Relaxed structures from a DFT study of an N dangling bond (backed by two Si and one Ga) near the interface of Si3N4 on the polar faces of Al0.25Ga0.75N

They can include metastable forms and reference structures, such as a clean host or a free molecule. Learned potentials proposed many of the starting structures, and made any amorphous part.

A periodic cell (Al20Ga55H20N146Si50, charge -1), relaxed in r2SCAN:
291
Lattice="11.4786 0 0 -0.4415 11.4701 0 -0.3003 -0.2072 23.7841" pbc="T T T"
H 7.273 10.316 0.015
N 10.197 1.203 0.47
N 0.042 6.633 0.538
N 9.174 4.411 0.677
N 6.99 1.982 0.778
N 3.831 2.717 0.831
N 0.75 3.524 0.834
N 6.09 5.029 0.765
N 2.125 8.899 0.834
N 10.563 9.682 0.814
N 4.303 11.081 0.772
N 1.636 0.417 0.938
N 3.102 5.807 0.939
N 8.303 7.372 0.914
N 5.243 8.043 0.904
N 7.468 10.424 1
Ga 8.743 2.498 1.236
Al 0.405 1.68 1.348
Ga 10.14 7.858 1.327
Al 9.25 10.97 1.307
Ga 6.536 0.279 1.418
Ga 3.359 0.896 1.432
Ga 5.688 3.19 1.393
Ga 10.951 4.874 1.395
Ga 7.835 5.573 1.442
Al 4.764 6.27 1.446
Ga 1.791 7.049 1.37
Al 0.839 10.189 1.407
Ga 2.579 4.099 1.452
Ga 6.987 8.634 1.538
Ga 3.901 9.332 1.49
N 8.79 2.513 3.245
N 9.228 10.936 3.225
N 0.358 1.753 3.264
N 10.965 4.844 3.306
N 10.103 7.841 3.285
N 0.861 10.074 3.317
N 6.527 0.204 3.365
N 3.49 0.953 3.378
N 5.662 3.319 3.351
N 2.576 4.055 3.398
N 7.825 5.546 3.363
N 4.824 6.327 3.367
N 1.736 7.11 3.366
N 6.948 8.611 3.445
N 3.897 9.318 3.414
Ga 1.684 0.443 3.919
Ga 10.098 1.24 3.939
Ga 6.998 2.012 3.93
Ga 9.202 4.284 3.949
Al 3.042 5.827 3.925
Ga 10.547 9.647 3.928
Ga 3.903 2.752 3.986
Ga 0.805 3.516 3.964
Al 6.088 5.054 3.972
Ga -0.033 6.607 3.989
Ga 8.333 7.341 3.976
Al 5.216 8.076 4.012
Al 2.137 8.854 3.994
Ga 7.456 10.433 3.967
Ga 4.344 11.142 4.032
N 2.999 5.839 5.846
N 1.693 0.455 5.888
N 10.097 1.222 5.888
N 6.988 1.953 5.898
N 3.895 2.746 5.926
N 0.775 3.539 5.914
N 9.253 4.295 5.894
N 6.107 5.038 5.854
N -0.03 6.553 5.935
N 8.337 7.355 5.908
N 5.192 8.125 5.889
N 2.164 8.847 5.894
N 10.536 9.646 5.877
N 7.423 10.451 5.916
N 4.369 11.124 5.981
Al 6.548 0.208 6.533
Ga 8.763 2.495 6.517
Ga 5.67 3.255 6.537
Ga 2.569 4.046 6.528
Al 10.983 4.796 6.524
Ga 7.876 5.551 6.502
Ga 4.775 6.314 6.522
Al 1.72 7.089 6.496
Ga 10.115 7.867 6.538
Ga 6.978 8.637 6.509
Al 3.893 9.36 6.526
Ga 9.212 10.911 6.546
Ga 3.453 0.959 6.567
Ga 0.385 1.734 6.563
Ga 0.831 10.139 6.554
N 6.537 0.208 8.432
N 10.994 4.781 8.409
N 7.83 5.544 8.431
N 1.725 7.086 8.38
N 6.947 8.617 8.448
N 3.922 9.321 8.411
N 3.422 0.994 8.525
N 0.417 1.693 8.525
N 8.759 2.496 8.451
N 5.631 3.278 8.49
N 2.611 3.998 8.482
N 4.83 6.308 8.475
N 10.109 7.899 8.473
N 0.846 10.183 8.521
N 9.213 10.905 8.492
Ga 9.209 4.307 9.049
Ga -0.04 6.585 9.048
Ga 8.319 7.348 9.028
Al 5.223 8.083 9.035
Ga 10.087 1.228 9.118
Ga 6.983 1.992 9.097
Al 3.898 2.751 9.11
Ga 0.837 3.513 9.149
Al 6.113 5.026 9.059
Ga 3.02 5.806 9.097
Ga 2.152 8.846 9.12
Ga 7.429 10.4 9.091
Ga 4.309 11.126 9.071
Al 1.715 0.446 9.175
Ga 10.558 9.68 9.203
N 6.133 4.995 10.947
N 8.345 7.37 10.929
N 5.21 8.08 10.917
N 3.904 2.757 11.005
N 9.202 4.302 10.955
N 2.967 5.83 11.037
N -0.013 6.623 10.955
N 7.43 10.403 11.047
N 4.262 11.04 11.007
N 1.685 0.441 11.093
N 10.066 1.285 11.055
N 7.037 1.972 11.059
N 0.825 3.477 11.126
N 2.18 8.795 11.08
N 10.555 9.741 11.211
Ga 6.465 0.161 11.592
Al 8.787 2.578 11.589
Ga 5.671 3.225 11.636
Ga 10.98 4.846 11.635
Ga 7.873 5.606 11.613
Ga 4.784 6.262 11.561
Ga 10.106 7.876 11.632
Ga 6.987 8.585 11.57
Al 3.926 9.257 11.614
Ga 3.471 0.961 11.714
Al 0.351 1.7 11.663
Al 1.665 7.055 11.686
Ga 2.593 4.049 11.795
Ga 9.13 11.017 11.771
Ga 0.939 10.102 11.874
H 0.225 1.496 13.236
H 3.706 1.115 13.288
N 6.095 0.016 13.422
N 8.914 2.951 13.383
N 10.765 5.185 13.469
N 8.039 5.759 13.525
N 4.992 6.11 13.457
N 1.387 7.133 13.545
N 9.995 7.829 13.518
N 6.974 8.284 13.454
N 4.049 8.686 13.557
N 5.58 3.145 13.728
N 2.95 4.269 13.662
N 9.016 0 13.8
N 1.57 9.821 13.809
H 6.555 3.404 13.934
Si 9.204 4.588 13.926
Si 8.396 7.403 14.004
Si 5.485 7.616 14.043
H 4.242 9.619 13.958
Si -0.235 6.734 14.092
Si 4.55 4.653 14.216
H 0.392 2.768 14.253
Si 2.361 8.323 14.309
H 9.319 10.987 14.358
Si 5.614 1.352 14.451
Si 6.958 11.187 14.486
Si 8.827 1.744 14.566
N 0.562 3.341 15.083
Si 2.148 3.908 15.119
Si 0.895 10.601 15.1
N 7.254 1.383 15.158
N 1.552 0.796 15.36
N 10.669 10.682 15.514
N 9.162 4.31 15.607
N 3.377 2.753 15.709
N 8.457 7.856 15.717
N 4.662 0.472 15.77
N 10.074 1.847 15.769
N 5.68 7.66 15.757
N 6.585 10.179 15.79
N 4.715 4.847 15.949
N -0.388 6.784 15.869
Si 10.601 3.482 16.012
N 2.799 8.051 16.007
Si -0.08 0.856 16.099
Si 3.031 1.189 16.133
H 8.994 5.11 16.199
N 1.952 5.26 16.258
Si 7.033 8.589 16.291
Si 9.81 7.586 16.735
Si 4.362 7.937 16.746
N 1.265 10.022 16.747
Si 4.542 3.355 16.837
Si 5.265 10.868 16.772
H 6.425 2.071 16.921
Si 0.489 5.753 16.996
Si 3.444 5.4 17.053
Si -0.387 10.227 17.131
Si 2.495 9.171 17.441
N 4.235 9.585 17.385
N 11.055 4.223 17.471
N 5.703 2.376 17.583
H 6.801 6.06 17.7
N -0.146 0.343 17.845
N 2.598 1.357 17.787
N 10.291 8.935 17.779
N 9.391 6.455 17.948
N 6.853 0.126 18.031
N 4.053 6.709 17.954
N 7.076 8.774 18.009
N 3.501 4.013 18.061
H 2.016 0.629 18.173
H 8.772 2.146 18.438
N 0.601 6.753 18.444
Si 7.925 6.006 18.648
Si 7.373 10.366 18.73
Si 2.668 2.74 18.786
Si 10.056 3.899 18.898
Si 5.924 1.286 19.004
N 9.628 2.217 18.985
N 8.347 4.442 19.197
Si 10.563 6.521 19.222
N 2.106 8.856 19.189
Si 10.36 0.699 19.257
N 8.979 10.683 19.355
Si 10.113 9.306 19.48
Si 6.499 8.135 19.57
Si 4.268 6.289 19.672
N 4.98 -0.049 19.813
N 1.29 3.036 19.817
Si 1.6 7.275 19.788
N 10.919 4.986 19.937
N 3.794 2.318 19.992
N 5.421 4.916 20.026
N 2.561 5.869 20.132
N 7.496 6.874 20.107
N 4.892 7.935 20.128
N 6.391 2.488 20.232
N 9.903 7.785 20.172
N 6.641 9.764 20.173
Si 7.105 4.055 20.291
N 2.14 0.326 20.366
N -0.029 9.898 20.446
Si 1.715 10.071 20.428
Si 1.117 4.662 20.462
Si 3.772 0.753 20.649
Si 4.887 3.382 20.609
Si 4.781 9.747 20.653
Si 1.124 1.606 20.9
N 10.984 0.948 20.99
H -0.391 10.713 20.958
Si 8.695 7.388 21.319
N 0.705 7.379 21.421
H 0.16 8.241 21.376
N 3.137 9.884 21.529
Si 7.26 10.103 21.769
N 8.365 0.293 22.012
N 7.347 4.328 22.034
N 0.773 4.836 22.181
N 9.544 6.041 22.219
N 8.208 8.758 22.181
H 7.561 0.84 22.342
N 4.07 0.948 22.331
N 4.506 3.655 22.27
N 5.53 10.155 22.262
Si 9.807 1.265 22.361
N 1.664 2.302 22.392
N 10.106 3.044 22.378
H 5.473 6.15 22.399
Si -0.163 6.25 22.497
Si 8.956 4.414 22.684
Si 5.764 4.757 22.794
Si 4.047 10.833 22.805
Si 3.42 2.419 22.893
Si 0.369 3.357 22.893
H 1.9 8.671 23.596
H 10.208 9.451 23.574
H 7.947 7.323 23.687
H 4.973 7.894 23.667

A periodic cell (Al20Ga55H20N146Si50, charge +1), relaxed in r2SCAN:
291
Lattice="11.4786 0 0 -0.4415 11.4701 0 -0.3003 -0.2072 23.7841" pbc="T T T"
H 7.318 10.289 0.02
N 10.197 1.197 0.476
N 0.041 6.63 0.543
N 9.172 4.406 0.68
N 6.993 1.975 0.779
N 3.833 2.713 0.834
N 0.749 3.52 0.84
N 6.089 5.022 0.768
N 2.13 8.894 0.841
N 10.567 9.677 0.824
N 4.303 11.079 0.773
N 1.639 0.413 0.944
N 3.104 5.802 0.944
N 8.307 7.366 0.924
N 5.249 8.039 0.914
N 7.476 10.415 1.009
Ga 8.742 2.494 1.246
Ga 10.143 7.855 1.339
Al 9.257 10.963 1.321
Ga 6.542 0.27 1.416
Ga 3.361 0.891 1.44
Al 0.408 1.675 1.355
Ga 5.692 3.182 1.4
Ga 10.95 4.869 1.404
Ga 1.795 7.045 1.376
Al 0.845 10.184 1.415
Ga 2.581 4.096 1.46
Ga 7.836 5.568 1.45
Al 4.765 6.266 1.453
Ga 3.906 9.328 1.495
Ga 6.992 8.626 1.55
N 9.239 10.929 3.239
N 0.367 1.747 3.273
N 8.799 2.506 3.254
N 10.972 4.838 3.315
N 10.112 7.834 3.298
N 0.87 10.068 3.327
N 6.538 0.196 3.368
N 3.5 0.947 3.385
N 5.672 3.312 3.359
N 2.585 4.049 3.408
N 7.834 5.539 3.373
N 4.833 6.32 3.375
N 1.744 7.104 3.374
N 3.906 9.313 3.422
N 6.96 8.604 3.458
Ga 1.693 0.436 3.92
Ga 10.107 1.234 3.946
Ga 7.008 2.003 3.931
Al 3.051 5.822 3.927
Ga 10.558 9.639 3.937
Ga 3.912 2.745 3.987
Ga 0.813 3.509 3.966
Ga 9.211 4.277 3.954
Al 6.098 5.048 3.977
Ga -0.023 6.601 3.994
Ga 8.344 7.333 3.984
Al 5.226 8.07 4.015
Al 2.147 8.848 3.999
Ga 7.466 10.426 3.971
Ga 4.355 11.135 4.033
N 1.708 0.446 5.896
N 10.112 1.214 5.902
N 7.006 1.944 5.906
N 3.912 2.737 5.931
N 0.791 3.53 5.925
N 9.269 4.285 5.907
N 6.126 5.031 5.864
N 3.013 5.834 5.856
N -0.015 6.544 5.947
N 8.356 7.345 5.925
N 5.208 8.119 5.897
N 2.178 8.839 5.905
N 10.552 9.635 5.893
N 7.439 10.443 5.926
N 4.384 11.117 5.988
Al 6.564 0.2 6.531
Ga 8.779 2.487 6.519
Ga 5.687 3.245 6.529
Ga 2.587 4.039 6.518
Al 10.999 4.789 6.522
Ga 7.894 5.542 6.505
Ga 4.793 6.309 6.515
Al 1.733 7.083 6.499
Ga 10.136 7.855 6.545
Ga 6.994 8.63 6.504
Al 3.908 9.352 6.525
Ga 9.228 10.901 6.546
Ga 3.468 0.95 6.56
Ga 0.401 1.723 6.557
Ga 0.847 10.132 6.555
N 6.557 0.199 8.439
N 11.016 4.772 8.422
N 7.859 5.532 8.45
N 1.737 7.079 8.396
N 3.939 9.311 8.419
N 3.439 0.984 8.528
N 0.439 1.682 8.535
N 8.783 2.488 8.472
N 5.655 3.267 8.491
N 2.636 3.993 8.483
N 4.855 6.301 8.476
N 10.14 7.881 8.498
N 6.97 8.608 8.453
N 0.865 10.175 8.537
N 9.235 10.894 8.505
Ga 9.238 4.294 9.046
Al 6.132 5.015 9.044
Ga 8.34 7.344 9.017
Al 5.245 8.076 9.027
Ga 10.112 1.215 9.113
Ga 7.002 1.981 9.088
Al 3.923 2.738 9.088
Ga 0.865 3.501 9.113
Ga 3.048 5.805 9.076
Ga -0.014 6.564 9.061
Ga 2.172 8.839 9.118
Ga 7.447 10.39 9.081
Ga 4.326 11.118 9.059
Al 1.737 0.437 9.174
Ga 10.581 9.668 9.196
N 6.161 4.983 10.942
N 8.376 7.364 10.93
N 5.237 8.076 10.919
N 3.934 2.744 10.992
N 9.254 4.291 10.99
N 3.002 5.836 11.023
N 0.013 6.57 11.012
N 7.45 10.392 11.049
N 4.278 11.034 11.003
N 1.703 0.437 11.115
N 10.1 1.271 11.07
N 7.063 1.963 11.066
N 0.864 3.468 11.112
N 2.195 8.783 11.094
N 10.578 9.715 11.233
Ga 4.818 6.262 11.545
Ga 6.482 0.148 11.58
Al 0.383 1.701 11.65
Al 8.807 2.552 11.576
Ga 5.696 3.215 11.62
Ga 11.035 4.789 11.605
Ga 7.897 5.599 11.556
Ga 10.135 7.853 11.614
Ga 7.01 8.576 11.562
Al 3.948 9.253 11.603
Ga 3.501 0.953 11.705
Ga 2.643 4.046 11.717
Al 1.707 7.045 11.697
Ga 9.152 10.997 11.745
Ga 0.961 10.096 11.872
H 0.25 1.704 13.246
H 3.762 1.135 13.287
N 6.096 -0.006 13.411
N 8.934 2.921 13.388
N 5.037 6.105 13.447
N 8.12 5.748 13.467
N 10.05 7.661 13.501
N 7.011 8.257 13.454
N 2.942 4.328 13.59
N 1.437 7.136 13.578
N 4.071 8.698 13.561
N 5.556 3.137 13.734
N 10.959 4.974 13.715
N 9.027 -0.015 13.815
N 1.563 9.841 13.828
H 4.288 9.635 13.943
H 0.135 3.024 13.988
H 6.523 3.393 13.97
Si 9.104 4.516 13.962
Si 8.422 7.383 14.015
Si 5.503 7.616 14.043
Si 4.548 4.662 14.193
Si -0.136 6.778 14.19
Si 2.394 8.364 14.326
Si 5.593 1.334 14.419
H 9.321 10.958 14.372
Si 6.951 11.175 14.479
Si 8.833 1.694 14.553
N 0.197 3.893 14.58
Si 2.096 4.034 15.004
N 7.257 1.375 15.133
Si 0.867 10.638 15.101
N 1.46 0.864 15.341
N 10.643 10.671 15.544
N 9.01 4.321 15.644
N 4.617 0.515 15.739
N 10.142 1.911 15.717
N 3.198 2.806 15.669
N 8.466 7.864 15.712
N 5.68 7.656 15.758
N 6.563 10.181 15.782
N 4.658 4.842 15.923
N -0.389 6.805 15.91
Si 10.457 3.553 16.03
N 2.788 8.059 16.016
Si 2.965 1.223 16.103
Si -0.125 0.831 16.155
H 8.801 5.138 16.203
N 1.897 5.288 16.203
Si 7.025 8.597 16.293
Si 4.359 7.947 16.749
N 1.279 10.075 16.743
Si 4.439 3.356 16.808
Si 9.794 7.602 16.77
Si 5.244 10.894 16.763
H 6.363 2.124 16.913
Si 3.402 5.421 17.034
Si 0.48 5.775 17.029
Si -0.375 10.221 17.162
N 11.075 4.205 17.437
Si 2.492 9.191 17.448
N 4.226 9.602 17.367
N 5.609 2.388 17.552
H 6.812 6.056 17.687
N 2.575 1.373 17.763
N 10.3 8.931 17.803
N -0.171 0.34 17.863
N 4.027 6.713 17.942
N 6.821 0.149 18.016
N 3.415 4.032 18.031
N 9.395 6.439 17.952
N 7.074 8.783 18.003
H 2.131 0.59 18.216
N 0.6 6.75 18.458
H 8.648 2.165 18.71
Si 7.918 6.004 18.658
Si 7.344 10.384 18.727
Si 2.635 2.744 18.786
Si 10.042 3.889 18.917
Si 5.86 1.297 18.991
N 9.627 2.217 18.969
N 8.343 4.437 19.197
Si 10.557 6.524 19.244
N 2.087 8.864 19.181
Si 10.341 0.694 19.287
N 8.955 10.687 19.355
Si 10.09 9.311 19.507
Si 6.489 8.142 19.571
Si 4.26 6.287 19.67
N 4.948 -0.055 19.794
N 1.271 3.033 19.823
Si 1.6 7.281 19.808
N 10.922 4.979 19.921
N 3.8 2.311 19.951
N 5.407 4.913 20.001
N 2.556 5.871 20.136
N 7.483 6.875 20.102
N 4.878 7.936 20.11
N 6.382 2.49 20.202
N 9.883 7.784 20.178
N 6.619 9.773 20.165
N 2.123 0.332 20.349
Si 7.091 4.056 20.293
Si 1.7 10.076 20.434
Si 1.115 4.661 20.477
N -0.046 9.901 20.454
Si 3.754 0.753 20.646
Si 4.874 3.383 20.599
Si 4.761 9.749 20.651
Si 1.107 1.602 20.912
N 10.97 0.937 21.002
H -0.404 10.712 20.977
Si 8.678 7.385 21.332
N 0.69 7.376 21.416
H 0.149 8.24 21.377
N 3.117 9.886 21.524
Si 7.239 10.111 21.769
N 8.349 0.297 22.016
N 7.337 4.323 22.029
N 0.76 4.835 22.184
N 9.536 6.036 22.216
N 8.185 8.762 22.171
N 4.057 0.949 22.322
N 4.496 3.651 22.258
N 5.51 10.157 22.251
H 7.55 0.838 22.369
Si 9.794 1.259 22.386
N 1.658 2.302 22.392
N 10.1 3.04 22.379
H 5.461 6.139 22.393
Si -0.172 6.249 22.512
Si 8.948 4.407 22.691
Si 5.755 4.75 22.8
Si 4.034 10.834 22.809
Si 3.414 2.417 22.899
Si 0.361 3.354 22.902
H 1.904 8.668 23.604
H 10.217 9.449 23.584
H 7.947 7.312 23.698
H 4.981 7.889 23.677

A periodic cell (Al20Ga55H20N146Si50, net moment 1 μB), relaxed in r2SCAN:
291
Lattice="11.4786 0 0 -0.4415 11.4701 0 -0.3003 -0.2072 23.7841" pbc="T T T"
H 7.287 10.31 0.016
N 10.199 1.202 0.471
N 0.043 6.632 0.539
N 9.175 4.41 0.677
N 6.992 1.98 0.779
N 3.833 2.716 0.831
N 0.751 3.523 0.835
N 6.092 5.027 0.765
N 2.128 8.898 0.836
N 10.565 9.681 0.816
N 4.304 11.081 0.773
N 1.638 0.417 0.94
N 3.104 5.806 0.941
N 8.306 7.371 0.916
N 5.246 8.043 0.906
N 7.472 10.422 1.002
Ga 8.744 2.498 1.238
Al 0.407 1.679 1.35
Ga 10.142 7.858 1.329
Al 9.253 10.969 1.31
Ga 6.539 0.277 1.417
Ga 3.361 0.895 1.434
Ga 5.69 3.188 1.394
Ga 10.953 4.873 1.397
Ga 7.837 5.572 1.443
Al 4.766 6.269 1.447
Ga 1.794 7.049 1.371
Al 0.842 10.188 1.408
Ga 2.58 4.098 1.454
Ga 6.989 8.632 1.54
Ga 3.904 9.331 1.49
N 8.793 2.513 3.248
N 9.232 10.935 3.229
N 0.361 1.753 3.267
N 10.967 4.844 3.309
N 10.106 7.84 3.289
N 0.864 10.074 3.32
N 6.531 0.203 3.366
N 3.494 0.953 3.38
N 5.665 3.319 3.353
N 2.579 4.055 3.401
N 7.828 5.545 3.366
N 4.828 6.326 3.369
N 1.739 7.11 3.368
N 6.952 8.61 3.448
N 3.9 9.318 3.416
Ga 1.687 0.443 3.917
Ga 10.101 1.24 3.939
Ga 7.001 2.01 3.927
Ga 9.205 4.284 3.949
Al 3.045 5.827 3.923
Ga 10.551 9.646 3.928
Ga 3.906 2.752 3.985
Ga 0.808 3.515 3.963
Al 6.091 5.054 3.971
Ga -0.029 6.607 3.989
Ga 8.337 7.34 3.976
Al 5.22 8.076 4.011
Al 2.14 8.854 3.994
Ga 7.459 10.432 3.966
Ga 4.347 11.141 4.03
N 3.003 5.84 5.848
N 1.697 0.455 5.89
N 10.101 1.222 5.892
N 6.993 1.953 5.899
N 3.899 2.746 5.927
N 0.779 3.539 5.918
N 9.257 4.295 5.898
N 6.112 5.039 5.857
N -0.026 6.553 5.94
N 8.342 7.355 5.913
N 5.196 8.126 5.891
N 2.168 8.847 5.896
N 10.54 9.645 5.881
N 7.427 10.451 5.918
N 4.373 11.124 5.982
Al 6.552 0.208 6.529
Ga 8.766 2.495 6.512
Ga 5.674 3.254 6.531
Ga 2.574 4.047 6.522
Al 10.988 4.797 6.521
Ga 7.88 5.551 6.498
Ga 4.779 6.315 6.516
Al 1.724 7.09 6.493
Ga 10.12 7.867 6.535
Ga 6.982 8.638 6.503
Al 3.897 9.361 6.522
Ga 0.836 10.14 6.55
Ga 9.216 10.911 6.542
Ga 3.457 0.959 6.561
Ga 0.389 1.733 6.558
N 6.542 0.209 8.433
N 10.999 4.782 8.415
N 7.836 5.545 8.435
N 1.729 7.088 8.383
N 6.952 8.618 8.448
N 3.927 9.322 8.413
N 3.426 0.995 8.524
N 0.423 1.694 8.529
N 8.764 2.496 8.455
N 5.637 3.277 8.488
N 2.616 4 8.483
N 4.835 6.309 8.474
N 10.117 7.899 8.479
N 0.851 10.184 8.524
N 9.219 10.906 8.494
Ga 9.212 4.305 9.037
Al 6.114 5.025 9.049
Ga -0.031 6.585 9.04
Ga 8.322 7.351 9.017
Al 5.228 8.084 9.029
Ga 10.093 1.228 9.111
Ga 6.986 1.992 9.09
Al 3.904 2.75 9.1
Ga 0.846 3.512 9.134
Ga 3.028 5.809 9.088
Ga 2.158 8.849 9.115
Ga 7.433 10.401 9.083
Ga 4.314 11.128 9.063
Al 1.722 0.447 9.169
Ga 10.565 9.683 9.193
N 6.136 4.993 10.942
N 8.353 7.371 10.927
N 5.218 8.082 10.916
N 3.91 2.757 10.999
N 9.21 4.303 10.959
N 2.975 5.837 11.033
N -0.006 6.614 10.965
N 7.435 10.403 11.045
N 4.266 11.042 11.004
N 1.691 0.445 11.095
N 10.073 1.287 11.056
N 7.043 1.973 11.061
N 0.831 3.482 11.131
N 2.183 8.796 11.084
N 10.562 9.74 11.216
Ga 6.468 0.16 11.586
Al 8.789 2.571 11.581
Ga 5.675 3.223 11.629
Ga 10.988 4.834 11.582
Ga 7.871 5.607 11.577
Ga 4.793 6.267 11.555
Ga 10.113 7.879 11.604
Ga 6.991 8.588 11.562
Al 3.933 9.261 11.606
Ga 3.48 0.963 11.708
Al 0.357 1.698 11.656
Al 1.679 7.058 11.684
Ga 2.613 4.053 11.775
Ga 9.135 11.017 11.756
Ga 0.948 10.109 11.87
H 0.224 1.529 13.234
H 3.727 1.123 13.286
N 6.095 0.007 13.418
N 8.923 2.942 13.387
N 10.729 5.219 13.478
N 8.055 5.76 13.496
N 5.018 6.111 13.453
N 10.008 7.767 13.498
N 6.986 8.281 13.452
N 2.962 4.292 13.64
N 1.404 7.143 13.558
N 4.058 8.695 13.557
N 5.576 3.14 13.728
N 9.021 -0.005 13.803
N 1.569 9.836 13.817
H 6.55 3.389 13.943
H 4.263 9.631 13.948
Si 9.128 4.555 13.953
Si 8.393 7.402 14.01
Si 5.49 7.622 14.043
H 0.336 2.842 14.146
Si -0.189 6.794 14.142
Si 4.559 4.658 14.21
Si 2.38 8.349 14.319
Si 5.605 1.344 14.441
H 9.321 10.974 14.358
Si 6.956 11.183 14.482
Si 8.835 1.721 14.564
N 0.479 3.53 14.898
N 7.258 1.381 15.146
Si 2.134 3.944 15.079
Si 0.889 10.625 15.102
N 1.506 0.835 15.363
N 10.663 10.662 15.528
N 9.134 4.315 15.623
N 10.105 1.867 15.749
N 3.323 2.768 15.698
N 8.465 7.864 15.712
N 4.646 0.483 15.76
N 5.684 7.661 15.756
N 6.581 10.181 15.787
N 4.709 4.842 15.942
N -0.38 6.797 15.883
Si 10.592 3.504 15.993
N 2.801 8.059 16.009
Si -0.111 0.826 16.13
Si 3.005 1.202 16.129
H 8.964 5.113 16.221
N 1.948 5.273 16.238
Si 7.032 8.594 16.294
Si 4.366 7.94 16.749
N 1.283 10.049 16.745
Si 4.515 3.351 16.827
Si 9.806 7.591 16.752
Si 5.26 10.878 16.772
H 6.41 2.084 16.92
Si 3.441 5.404 17.047
Si 0.502 5.758 17.009
Si -0.371 10.213 17.148
N 11.075 4.214 17.45
Si 2.503 9.181 17.447
N 4.239 9.589 17.382
N 5.676 2.374 17.573
H 6.809 6.055 17.69
N 2.589 1.363 17.783
N 10.302 8.926 17.792
N -0.155 0.329 17.855
N 9.396 6.442 17.944
N 4.052 6.71 17.949
N 6.847 0.132 18.027
N 7.082 8.775 18.007
N 3.481 4.017 18.051
H 2.052 0.617 18.197
N 0.605 6.751 18.447
H 8.745 2.147 18.486
Si 7.925 6 18.649
Si 7.366 10.37 18.732
Si 2.663 2.742 18.788
Si 10.059 3.892 18.895
Si 5.906 1.287 19.003
N 9.636 2.213 18.973
N 8.352 4.435 19.192
Si 10.565 6.518 19.227
N 2.102 8.859 19.185
Si 10.355 0.693 19.272
N 8.973 10.679 19.358
Si 10.107 9.304 19.495
Si 6.499 8.134 19.571
Si 4.271 6.285 19.672
N 4.972 -0.055 19.806
N 1.289 3.034 19.819
Si 1.604 7.276 19.795
N 10.925 4.979 19.925
N 3.803 2.313 19.977
N 5.422 4.912 20.016
N 2.563 5.868 20.131
N 7.495 6.87 20.102
N 4.89 7.932 20.122
N 6.394 2.485 20.223
N 9.898 7.779 20.172
N 6.635 9.764 20.171
Si 7.108 4.051 20.29
N 2.137 0.327 20.36
Si 1.713 10.071 20.432
Si 1.12 4.66 20.467
N -0.032 9.897 20.451
Si 3.769 0.751 20.648
Si 4.889 3.38 20.607
Si 4.777 9.745 20.654
Si 1.121 1.604 20.905
N 10.982 0.943 20.993
H -0.392 10.711 20.966
Si 8.692 7.382 21.323
N 0.703 7.376 21.416
H 0.161 8.24 21.375
N 3.133 9.883 21.527
Si 7.256 10.103 21.77
N 8.363 0.291 22.013
N 7.347 4.325 22.031
N 0.771 4.835 22.181
N 9.546 6.036 22.215
N 8.203 8.756 22.175
H 7.56 0.837 22.35
N 4.068 0.947 22.328
N 4.506 3.653 22.265
N 5.526 10.154 22.259
Si 9.804 1.262 22.371
N 1.665 2.301 22.392
N 10.107 3.041 22.377
H 5.472 6.146 22.394
Si -0.163 6.248 22.501
Si 8.957 4.41 22.686
Si 5.764 4.754 22.795
Si 4.045 10.832 22.807
Si 3.421 2.418 22.895
Si 0.369 3.355 22.895
H 1.902 8.671 23.598
H 10.212 9.45 23.576
H 7.948 7.32 23.689
H 4.976 7.894 23.669
